Relaxed structures from a DFT study of these cases:
- Sn on Ga's site with added H near the interface of amorphous HfO2 on amorphous InGa3Zn2O8
- Sn on Ga's site near the interface of amorphous HfO2 on amorphous InGa3Zn2O8

They can include metastable forms and reference structures, such as a clean host or a free molecule. Learned potentials proposed many of the starting structures, and made any amorphous part.

A periodic cell (Ga29HHf40In10O160SnZn20, charge +2), relaxed in r2SCAN:
261
Lattice="11 0 0 0 11 0 0 0 25.96" pbc="T T T"
O 6.192 8.469 0.043
Ga 0.922 4.869 0.096
O 0.641 1.335 0.391
Ga 1.791 9.387 0.524
O 4.264 10.995 0.651
O 4.525 5.75 0.758
O 10.292 5.878 0.853
O 0.369 8.191 0.897
O 3.393 8.448 0.901
Zn 4.787 1.883 0.952
In 9.791 2.422 1.067
O 7.78 9.931 1.302
O 1.797 5.533 1.632
Zn 7.321 0.829 1.672
O 7.169 5.806 1.753
Zn 7.039 7.989 1.751
In 9.848 9.83 1.759
Zn 5.655 4.528 2.032
Ga 4.503 9.764 2.047
O 1.121 10.399 1.96
Ga 1.45 1.3 2.126
O 6.24 2.612 2.135
O 3.188 2.036 2.171
Ga 8.988 5.634 2.211
Ga 0.528 6.806 2.251
O 0.611 3.024 2.404
In 3.483 6.731 2.45
O 8.903 7.667 2.394
O 9.369 0.875 2.474
O 8.988 3.779 2.535
Zn 2.577 3.836 2.686
O 5.224 8.071 2.842
O 5.818 0.043 2.91
O 1.747 7.842 3.146
O 4.202 4.836 3.36
Zn 7.593 2.916 3.531
O 10.482 5.837 3.487
O 3.423 10.172 3.498
Zn 4.121 1.032 3.675
Ga 1.599 9.666 3.709
Ga 0.078 4.093 3.85
O 10.336 9.629 3.912
O 1.222 0.755 4.108
In 9.091 8.033 4.444
Ga 6.77 10.629 4.399
In 10.127 0.804 4.494
O 1.816 4.304 4.563
Ga 5.434 7.878 4.688
O 7.114 8.862 4.678
O 3.498 6.826 4.867
O 8.065 0.886 4.955
O 10.192 2.982 5.027
O 6.743 3.577 5.075
Ga 3.446 4.965 5.147
O 3.752 2.088 5.197
O 8.725 6.284 5.481
O 1.694 9.229 5.539
O 5.954 6.397 5.606
Ga 7.266 5.156 5.697
O 5.833 0.207 5.885
In 1.986 1.394 6.002
Ga 2.78 7.916 6.125
Zn 5.157 2.927 6.155
O 4.583 8.627 6.332
O 10.89 0.442 6.596
O 9.67 8.476 6.635
Ga 7.419 1.004 6.738
Ga 10.45 3.361 6.796
O 4.138 4.526 6.834
Zn 0.338 9.526 6.77
H 9.039 9.183 6.928
Ga 4.732 10.339 7.052
O 1.137 2.805 7.287
O 10.521 5.137 7.302
O 3.033 0.015 7.36
Zn 5.619 7.115 7.36
O 7.698 5.1 7.533
Sn 9.049 6.613 7.493
O 6.332 2.248 7.555
O 9.118 2.314 7.618
O 2.009 7.38 7.704
O 8.373 10.661 7.706
O 7.38 7.729 8.067
Ga 9.922 0.649 8.23
Zn 0.943 5.795 8.343
O 5.812 10.434 8.521
O 0.45 9.845 8.717
In 7.66 3.464 8.79
Ga 4.189 4.592 8.806
O 4.551 6.605 8.867
Ga 7.388 9.424 8.883
Ga 2.266 10.366 8.931
Zn 1.736 2.646 9.044
O 3.749 2.794 9.131
Zn 5.413 1.453 9.15
O 10.205 6.89 9.198
Ga 2.841 7.357 9.449
O 2.383 5.42 9.613
O 3.489 9.141 9.556
O 5.933 4.515 9.709
O 1.938 0.79 9.983
O 9.88 0.959 10.061
O 7.12 1.925 10.121
Ga 10.728 8.714 10.053
O 8.915 9.296 10.106
In 6.228 6.546 10.254
O 6.379 8.777 10.445
O 8.835 4.101 10.503
O 1.34 7.813 10.596
O 1.06 3.138 10.749
Ga 9.525 5.822 10.687
O 4.79 0.627 10.758
Ga 4.831 9.816 10.752
Ga 8.294 0.857 11.059
O 8.103 6.833 11.073
Zn 0.489 0.446 11.167
In 3.317 1.959 11.231
Ga 1.807 4.754 11.463
Zn 7.143 3.392 11.588
O 3.513 3.978 11.694
O 10.947 5.33 11.692
Ga 7.924 8.748 11.678
O 0.072 9.582 11.847
O 4.988 6.665 11.904
In 10.221 3.121 12.051
O 7.67 10.597 12.229
O 8.287 2.048 12.525
Ga 1.126 8 12.503
O 4.52 9.332 12.456
Ga 4.672 5.03 12.568
O 10.919 1.263 12.822
O 2.089 6.285 12.828
O 2.747 0.886 12.913
O 6.208 4.137 12.992
Zn 5.686 8.002 13.246
O 1.243 3.692 13.314
O 7.59 8.123 13.35
O 10.567 7.393 13.408
Zn 10.348 10.371 13.478
Zn 3.418 10.192 13.663
O 9.67 4.183 13.823
Hf 0.218 5.503 13.887
Hf 7.38 0.777 14.116
Hf 1.514 1.901 14.112
O 2.082 8.595 14.06
O 4.271 5.211 14.41
Zn 8.902 7.396 14.565
O 5.691 2.011 14.718
Hf 3.156 6.906 14.731
O 8.904 10.648 14.744
O 4.901 7.91 15.002
O 0.538 10.828 15.04
Hf 5.744 4.005 15.065
O 6.092 10.589 15.263
O 8.418 2.111 15.351
O 1.638 5.645 15.373
O 2.975 2.391 15.495
O 3.274 10.544 15.549
O 7.34 5.041 15.61
O 10.057 5.927 15.627
O 0.318 2.244 15.734
Hf 9.14 4.045 15.842
Hf 9.917 0.844 16.104
Hf 4.574 0.96 16.126
O 7.93 7.853 16.174
Hf 1.53 9.46 16.17
Hf 6.153 8.854 16.437
O 2.668 7.665 16.607
O 10.967 8.098 16.695
O 5.389 3.975 17.043
Hf 1.807 2.993 17.149
O 10.955 4.126 17.091
Hf 0.678 6.206 17.092
O 10.143 10.38 17.489
O 5.948 1.224 17.595
O 5.47 7.2 17.579
Hf 9.127 8.495 17.741
O 8.437 4.278 17.752
Hf 6.854 5.641 17.803
O 9.509 1.842 17.875
O 3.489 1.876 17.886
O 4.923 9.743 17.9
O 7.493 9.714 17.877
O 2.126 10.076 17.91
O 2.188 4.823 18.016
Hf 3.676 8.091 18.43
O 1.036 1.771 18.551
O 8.24 6.855 18.701
Hf 5.273 2.853 18.789
Hf 10.05 3.659 18.924
O 10.752 5.772 18.927
O 1.652 7.513 18.986
Hf 10.077 0.427 19.239
Hf 6.411 10.956 19.191
Hf 2.682 0.497 19.311
O 6.096 4.774 19.434
O 10.136 8.445 19.54
O 3.839 6.469 19.672
O 6.918 2.11 19.785
Hf 1.79 5.622 19.918
O 4.638 0.942 19.983
O 3.267 9.433 20.081
O 8.359 10.817 20.098
O 0.774 10.804 20.193
O 0.746 3.897 20.323
O 8.885 4.548 20.329
O 4.186 3.452 20.421
O 9.864 2.086 20.453
Hf 9.465 6.527 20.461
Hf 0.968 8.783 20.494
O 6.133 9.743 20.886
O 2.384 1.589 21.125
Hf 4.758 5.334 21.157
Hf 7.596 3.269 21.271
O 0.411 6.8 21.279
O 8.045 7.697 21.331
Hf 0.58 2.274 21.501
O 2.674 5.596 21.744
Hf 4.38 9.051 21.844
Hf 8.075 9.649 21.778
O 10.244 9.466 21.914
Hf 4.23 2.007 21.972
O 6.648 4.922 21.996
O 5.288 7.184 22.02
O 2.293 8.454 22.125
O 6.239 2.149 22.512
O 4.273 10.965 22.516
O 9.138 5.782 22.575
O 8.713 2.798 22.915
O 4.257 3.97 22.884
Hf 7.22 6.706 22.961
Hf 1.652 6.783 23.045
O 0.522 3.455 23.113
O 0.431 0.942 23.216
O 7.104 8.759 23.454
O 8.64 10.782 23.459
Hf 10.645 10.174 23.695
Hf 9.711 4.325 23.811
O 3.196 1.718 24.006
O 0.376 8.246 23.962
O 4.234 8.919 24.007
Hf 7.129 2.226 24.397
O 3.081 6.339 24.428
O 0.314 5.811 24.471
O 5.773 5.981 24.478
Hf 3.944 10.866 24.54
O 6.091 0.341 24.725
Hf 1.302 2.147 24.653
Hf 4.155 4.477 24.749
O 8.366 6.809 24.832
O 1.923 10.348 24.948
O 8.061 3.998 25.014
Hf 7.492 9.939 25.107
Hf 10.182 7.396 25.32
Hf 4.59 7.466 25.346
O 5.457 3.034 25.412
O 9.605 9.463 25.445
O 10.708 3.51 25.511
O 2.36 3.8 25.464
Zn 7.186 5.512 25.792
O 8.242 1.337 25.896

A periodic cell (Ga29HHf40In10O160SnZn20, charge +2), relaxed in r2SCAN:
261
Lattice="11 0 0 0 11 0 0 0 25.96" pbc="T T T"
Ga 0.904 4.871 0.117
O 6.204 8.463 0.051
O 0.632 1.337 0.372
Ga 1.783 9.382 0.519
O 4.265 10.995 0.649
O 4.516 5.746 0.752
Zn 4.787 1.885 0.948
O 10.273 5.883 0.868
O 0.366 8.183 0.901
O 3.389 8.448 0.899
In 9.777 2.424 1.065
O 7.779 9.926 1.309
O 1.79 5.552 1.636
Zn 7.324 0.826 1.694
O 7.16 5.812 1.758
Zn 7.041 7.996 1.781
In 9.839 9.813 1.785
O 1.109 10.403 1.935
Zn 5.645 4.534 2.033
Ga 4.494 9.765 2.05
Ga 1.444 1.306 2.108
O 6.234 2.615 2.134
O 3.185 2.047 2.158
Ga 8.975 5.653 2.245
Ga 0.517 6.816 2.268
O 0.608 3.045 2.359
In 3.467 6.745 2.446
O 9.352 0.879 2.469
O 8.895 7.67 2.454
O 8.985 3.788 2.551
Zn 2.571 3.842 2.679
O 5.209 8.063 2.846
O 5.82 0.032 2.921
O 1.732 7.858 3.164
O 4.192 4.856 3.361
Zn 7.578 2.936 3.538
O 10.481 5.844 3.502
O 3.402 10.186 3.478
Zn 4.125 1.039 3.658
Ga 1.567 9.688 3.702
Ga 0.056 4.086 3.816
O 10.354 9.628 3.909
O 1.205 0.775 4.055
Ga 6.766 10.587 4.409
In 10.117 0.781 4.488
O 1.794 4.317 4.539
In 9.121 7.983 4.527
Ga 5.428 7.845 4.69
O 7.099 8.819 4.684
O 3.47 6.846 4.871
O 8.064 0.843 4.962
O 10.2 2.958 4.995
O 6.662 3.52 5.077
Ga 3.413 4.982 5.133
O 3.74 2.045 5.206
O 8.619 6.128 5.425
O 1.717 9.357 5.561
Ga 7.164 5.089 5.736
O 5.885 6.375 5.672
O 5.834 0.196 5.898
In 1.982 1.278 5.973
Ga 2.743 7.977 6.09
Zn 5.125 2.863 6.195
O 4.561 8.651 6.323
O 9.84 8.158 6.511
O 10.92 0.392 6.556
Ga 7.416 0.948 6.735
Ga 10.55 3.333 6.741
Zn 0.188 9.429 6.699
O 4.092 4.51 6.813
Ga 4.732 10.345 7.076
O 1.221 2.773 7.233
O 10.484 5.065 7.349
O 3.058 0.045 7.395
Sn 9.041 6.584 7.418
Zn 5.572 7.221 7.368
O 6.413 2.256 7.576
O 9.275 2.251 7.59
O 7.666 5.02 7.598
O 1.994 7.428 7.685
O 8.362 10.717 7.785
O 7.351 7.665 8.129
Ga 9.994 0.543 8.227
Zn 0.876 5.892 8.309
O 5.815 10.412 8.54
H 6.376 4.921 8.588
Ga 3.998 4.647 8.723
O 0.394 9.882 8.7
In 7.951 3.297 8.786
Ga 7.438 9.414 8.837
O 4.508 6.658 8.872
Ga 2.228 10.38 8.908
Zn 1.716 2.624 9.014
Zn 5.439 1.529 9.146
O 3.744 2.839 9.123
O 10.183 6.879 9.197
O 5.926 4.632 9.428
Ga 2.817 7.41 9.424
O 2.342 5.451 9.559
O 3.463 9.183 9.563
O 1.914 0.798 9.975
Ga 10.714 8.701 10.027
O 9.87 0.984 10.062
O 8.925 9.289 10.12
O 7.121 2.009 10.192
In 6.204 6.679 10.246
O 6.402 8.83 10.45
O 8.861 4.106 10.534
O 1.327 7.824 10.578
O 4.781 0.689 10.717
O 1.113 3.154 10.742
Ga 9.529 5.847 10.687
Ga 4.847 9.88 10.708
Ga 8.299 0.867 11.07
O 8.081 6.816 11.1
Zn 0.473 0.429 11.158
In 3.294 2.004 11.209
Ga 1.825 4.797 11.438
O 3.552 4.047 11.62
Zn 7.281 3.424 11.698
O 10.96 5.334 11.683
Ga 7.938 8.771 11.685
O 0.07 9.583 11.847
O 5.004 6.692 11.908
In 10.299 3.117 12.066
O 7.655 10.619 12.235
O 4.542 9.379 12.419
Ga 1.13 8.02 12.494
O 8.369 2.034 12.554
Ga 4.675 5.062 12.577
O 10.986 1.261 12.83
O 2.099 6.304 12.806
O 2.817 0.934 12.92
O 6.204 4.15 12.984
Zn 5.696 8.061 13.24
O 1.278 3.702 13.31
O 10.577 7.4 13.399
O 7.604 8.154 13.357
Zn 10.38 10.378 13.49
Zn 3.446 10.213 13.651
O 9.693 4.186 13.816
Hf 0.232 5.516 13.881
O 2.101 8.613 14.042
Hf 7.405 0.775 14.132
Hf 1.569 1.915 14.123
O 4.268 5.228 14.405
Zn 8.915 7.417 14.568
O 5.726 2.022 14.726
Hf 3.166 6.933 14.728
O 8.93 10.652 14.752
O 4.912 7.932 14.991
O 0.556 10.826 15.044
Hf 5.729 4.011 15.079
O 6.109 10.595 15.269
O 8.453 2.118 15.356
O 1.645 5.672 15.363
O 3.028 2.435 15.499
O 3.284 10.569 15.537
O 7.332 5.044 15.599
O 10.059 5.942 15.614
O 0.38 2.229 15.751
Hf 9.135 4.066 15.835
Hf 9.948 0.855 16.112
Hf 4.592 0.972 16.13
O 7.94 7.863 16.177
Hf 1.546 9.47 16.176
Hf 6.164 8.86 16.448
O 2.687 7.684 16.603
O 10.979 8.108 16.695
O 5.39 3.978 17.049
O 10.958 4.133 17.075
Hf 0.68 6.212 17.09
Hf 1.827 3.005 17.158
O 10.152 10.389 17.496
O 5.959 1.228 17.602
O 5.474 7.202 17.573
O 8.44 4.286 17.743
Hf 9.137 8.504 17.746
Hf 6.857 5.648 17.814
O 9.526 1.849 17.879
O 3.5 1.878 17.887
O 4.933 9.745 17.906
O 7.5 9.719 17.886
O 2.139 10.097 17.908
O 2.189 4.842 18.011
Hf 3.682 8.099 18.438
O 1.05 1.792 18.563
O 8.241 6.864 18.702
Hf 5.281 2.855 18.8
Hf 10.059 3.667 18.92
O 10.752 5.782 18.918
O 1.657 7.527 18.985
Hf 10.079 0.434 19.249
Hf 6.417 10.96 19.204
Hf 2.687 0.509 19.32
O 6.099 4.779 19.437
O 10.139 8.453 19.544
O 3.842 6.475 19.675
O 6.926 2.114 19.79
Hf 1.791 5.636 19.921
O 4.643 0.951 19.987
O 3.269 9.441 20.085
O 8.364 10.823 20.107
O 0.778 10.81 20.191
O 0.746 3.912 20.32
O 8.884 4.552 20.317
O 4.189 3.458 20.425
O 9.868 2.097 20.454
Hf 9.466 6.531 20.463
Hf 0.971 8.791 20.504
O 6.138 9.752 20.899
O 2.384 1.603 21.128
Hf 4.756 5.339 21.169
Hf 7.603 3.276 21.277
O 0.414 6.806 21.276
O 8.05 7.705 21.333
Hf 0.58 2.29 21.506
O 2.673 5.602 21.745
Hf 8.083 9.655 21.792
Hf 4.381 9.057 21.852
O 10.253 9.476 21.921
Hf 4.228 2.017 21.984
O 6.649 4.925 21.997
O 5.292 7.191 22.021
O 2.295 8.455 22.128
O 6.239 2.155 22.509
O 4.263 10.973 22.517
O 9.14 5.78 22.559
O 8.713 2.807 22.92
O 4.255 3.979 22.889
Hf 7.224 6.709 22.962
O 0.512 3.474 23.113
Hf 1.65 6.784 23.054
O 0.431 0.953 23.213
O 7.122 8.758 23.467
O 8.646 10.79 23.467
Hf 10.653 10.18 23.708
Hf 9.699 4.34 23.823
O 3.191 1.727 24.01
O 0.374 8.246 23.964
O 4.246 8.925 24.009
Hf 7.123 2.225 24.399
O 3.086 6.35 24.423
O 0.313 5.814 24.482
O 5.777 5.985 24.479
Hf 3.936 10.87 24.542
O 6.085 0.341 24.718
Hf 1.294 2.167 24.65
Hf 4.15 4.485 24.761
O 8.38 6.776 24.819
O 1.918 10.335 24.936
O 8.052 3.991 25.024
Hf 7.494 9.95 25.121
Hf 10.181 7.396 25.326
Hf 4.599 7.471 25.349
O 5.451 3.034 25.408
O 9.602 9.457 25.448
O 10.696 3.516 25.513
O 2.35 3.815 25.469
Zn 7.184 5.511 25.802
O 8.227 1.326 25.897

A periodic cell (Ga29HHf40In10O160SnZn20, charge +2), relaxed in r2SCAN:
261
Lattice="11 0 0 0 11 0 0 0 25.96" pbc="T T T"
Ga 0.881 4.884 0.114
O 6.163 8.472 0.064
O 0.587 1.326 0.384
Ga 1.751 9.39 0.522
O 4.191 -0.001 0.648
O 4.474 5.758 0.775
Zn 4.725 1.889 0.936
O 10.241 5.9 0.867
O 0.341 8.19 0.913
O 3.347 8.453 0.917
In 9.758 2.409 1.066
O 7.762 9.936 1.302
O 1.752 5.557 1.643
Zn 7.28 0.834 1.669
O 7.133 5.802 1.779
Zn 6.999 8.012 1.785
In 9.814 9.846 1.779
O 1.078 10.405 1.948
Zn 5.569 4.548 2.018
Ga 1.424 1.289 2.123
O 6.197 2.641 2.081
Ga 4.435 9.773 2.054
O 3.146 2.05 2.163
Ga 8.953 5.717 2.255
Ga 0.499 6.833 2.281
O 0.593 3.022 2.374
O 8.854 7.708 2.449
O 9.258 0.924 2.532
In 3.424 6.73 2.488
O 9.043 3.832 2.569
Zn 2.486 3.841 2.704
O 5.786 0.046 2.855
O 5.158 8.058 2.851
O 1.706 7.874 3.194
Zn 7.535 3.042 3.416
O 4.113 4.802 3.36
O 10.462 5.858 3.499
O 3.368 10.218 3.498
Zn 4.103 1.066 3.686
Ga 1.529 9.708 3.737
Ga 10.917 4.051 3.768
O 10.339 9.663 3.896
O 1.156 0.774 4.087
Ga 6.699 10.596 4.36
In 9.059 8.1 4.52
In 10.045 0.776 4.552
O 1.644 4.399 4.609
Ga 5.394 7.797 4.684
O 7.019 8.83 4.689
O 3.432 6.756 4.877
O 10.129 2.934 5.029
O 6.674 3.539 4.991
O 3.656 2.24 5.124
O 8.052 0.566 5.187
Ga 3.374 4.863 5.158
O 8.609 6.226 5.328
O 1.686 9.339 5.593
O 5.576 0.281 5.681
Ga 7.217 5.086 5.677
O 5.899 6.341 5.653
In 1.983 1.339 5.973
H 0.399 5.336 5.955
Zn 5.183 2.825 6.118
Ga 2.682 7.908 6.063
O 4.51 8.577 6.295
O 9.835 8.247 6.506
O 10.924 0.507 6.621
Ga 10.596 3.281 6.755
O 4.153 4.461 6.818
O 10.873 5.201 6.776
Zn 0.182 9.526 6.776
Ga 7.193 0.604 6.885
Ga 4.652 10.297 6.912
O 1.303 2.843 7.26
Sn 9.055 6.626 7.321
Zn 5.581 7.162 7.349
O 3.078 0.091 7.388
O 7.931 4.951 7.417
O 6.435 2.185 7.506
O 1.991 7.385 7.684
O 8.502 10.746 7.949
O 9.478 2.502 7.951
O 7.385 7.626 8.089
O 6.054 10.42 8.104
Ga 10.036 0.725 8.33
Zn 0.924 5.831 8.358
Ga 4.23 4.609 8.74
O 0.51 9.969 8.723
In 7.743 3.424 8.792
Ga 7.558 9.351 8.825
O 4.538 6.617 8.857
Ga 2.332 10.433 8.945
O 10.154 6.399 9.001
Zn 5.453 1.512 9.073
Zn 1.772 2.68 9.059
O 3.805 2.82 9.145
Ga 2.826 7.365 9.404
O 3.52 9.141 9.537
O 5.996 4.543 9.564
O 2.375 5.432 9.604
O 2.018 0.847 10.018
O 9.039 9.115 10.128
O 9.945 0.89 10.211
O 7.118 1.931 10.154
In 6.286 6.551 10.162
Ga 10.861 8.996 10.174
O 6.451 8.841 10.353
O 1.281 7.829 10.55
O 4.805 0.536 10.552
O 8.798 4.049 10.617
Ga 9.517 5.77 10.645
O 1.026 3.158 10.748
Ga 4.862 9.752 10.772
Ga 8.297 0.853 11.075
O 8.111 6.794 11.08
In 3.486 1.983 11.188
Zn 0.63 0.64 11.292
Ga 1.801 4.776 11.447
Zn 7.189 3.401 11.666
O 3.52 4.009 11.669
O 10.947 5.365 11.695
Ga 7.965 8.698 11.673
O 5.079 6.685 11.851
O 0.255 9.715 11.91
In 10.23 3.115 12.076
O 7.737 10.55 12.223
Ga 4.694 5.069 12.527
Ga 1.164 8.034 12.507
O 4.568 9.355 12.483
O 8.307 2.007 12.573
O 2.103 6.348 12.792
O 2.889 0.983 12.902
O 0.038 1.351 12.979
O 6.115 4.038 13.017
O 1.311 3.804 13.322
Zn 5.713 7.979 13.264
O 7.607 8.108 13.348
O 10.585 7.475 13.399
Zn 10.379 10.414 13.498
Zn 3.439 10.225 13.676
O 9.689 4.192 13.815
Hf 0.195 5.56 13.861
Hf 7.44 0.779 14.145
Hf 1.725 2.071 14.114
O 2.133 8.631 14.059
O 4.233 5.263 14.347
Zn 8.937 7.49 14.585
Hf 3.153 6.938 14.731
O 5.784 1.984 14.779
O 8.917 10.636 14.781
O 4.909 7.921 15.007
Hf 5.56 3.957 15.11
O 0.453 10.653 15.101
O 1.608 5.705 15.342
O 6.103 10.568 15.28
O 8.542 2.11 15.351
O 3.216 2.605 15.481
O 3.211 10.66 15.532
O 7.203 4.993 15.601
O 10.007 5.959 15.598
O 0.621 2.06 15.799
Hf 9.031 4.106 15.799
Hf 10.005 0.832 16.115
Hf 4.64 0.922 16.163
O 7.931 7.861 16.186
Hf 1.545 9.431 16.196
Hf 6.152 8.844 16.459
O 2.695 7.668 16.622
O 10.963 8.084 16.737
O 10.93 4.079 17
O 5.338 3.993 17.109
Hf 0.631 6.173 17.072
Hf 1.879 2.994 17.184
O 10.08 10.379 17.532
O 5.993 1.231 17.632
O 5.46 7.209 17.61
O 8.417 4.284 17.736
Hf 6.811 5.625 17.831
Hf 9.113 8.488 17.77
O 3.506 1.826 17.874
O 9.566 1.839 17.882
O 7.456 9.676 17.934
O 4.886 9.78 17.858
O 2.113 10.083 17.933
O 2.148 4.848 18.006
Hf 3.662 8.102 18.454
O 1.081 1.831 18.623
O 8.211 6.841 18.716
Hf 5.275 2.839 18.83
Hf 10.057 3.657 18.892
O 10.727 5.763 18.901
O 1.646 7.534 19.016
Hf 6.408 10.951 19.225
Hf 10.054 0.43 19.273
Hf 2.672 0.497 19.331
O 6.097 4.756 19.475
O 10.11 8.429 19.568
O 3.825 6.453 19.673
O 6.919 2.104 19.821
Hf 1.773 5.643 19.926
O 4.632 0.95 20
O 3.279 9.44 20.098
O 8.343 10.819 20.127
O 0.758 10.8 20.196
O 0.726 3.926 20.333
O 8.876 4.535 20.309
O 4.153 3.45 20.428
O 9.853 2.1 20.462
Hf 9.437 6.512 20.465
Hf 0.938 8.785 20.516
O 6.119 9.737 20.908
O 2.369 1.58 21.154
Hf 4.732 5.331 21.177
Hf 7.595 3.283 21.287
O 0.385 6.791 21.283
O 8.032 7.691 21.353
Hf 0.57 2.299 21.502
O 2.652 5.607 21.752
Hf 8.062 9.643 21.803
Hf 4.365 9.051 21.867
O 10.231 9.475 21.931
Hf 4.208 2.011 21.993
O 6.623 4.92 22.02
O 5.265 7.181 22.031
O 2.269 8.454 22.133
O 6.216 2.157 22.525
O 4.258 10.969 22.531
O 9.106 5.762 22.571
O 8.689 2.799 22.937
O 4.224 3.975 22.892
Hf 7.193 6.702 22.976
O 0.494 3.471 23.124
Hf 1.622 6.784 23.057
O 0.4 0.96 23.218
O 7.074 8.76 23.468
O 8.619 10.779 23.476
Hf 10.636 10.184 23.716
Hf 9.678 4.331 23.831
O 3.16 1.723 24.018
O 0.352 8.247 23.972
O 4.204 8.92 24.026
Hf 7.092 2.233 24.408
O 3.052 6.349 24.436
O 0.282 5.818 24.485
O 5.743 5.987 24.503
Hf 3.901 10.867 24.548
O 6.06 0.344 24.749
Hf 1.264 2.162 24.659
Hf 4.118 4.487 24.758
O 8.343 6.803 24.831
O 1.872 10.342 24.936
O 8.024 4 25.032
Hf 7.467 9.944 25.118
Hf 10.153 7.404 25.334
O 5.412 3.038 25.404
Hf 4.559 7.471 25.373
O 10.675 3.521 25.529
O 2.322 3.815 25.476
O 9.586 9.469 25.457
Zn 7.164 5.521 25.816
O 8.216 1.341 25.903
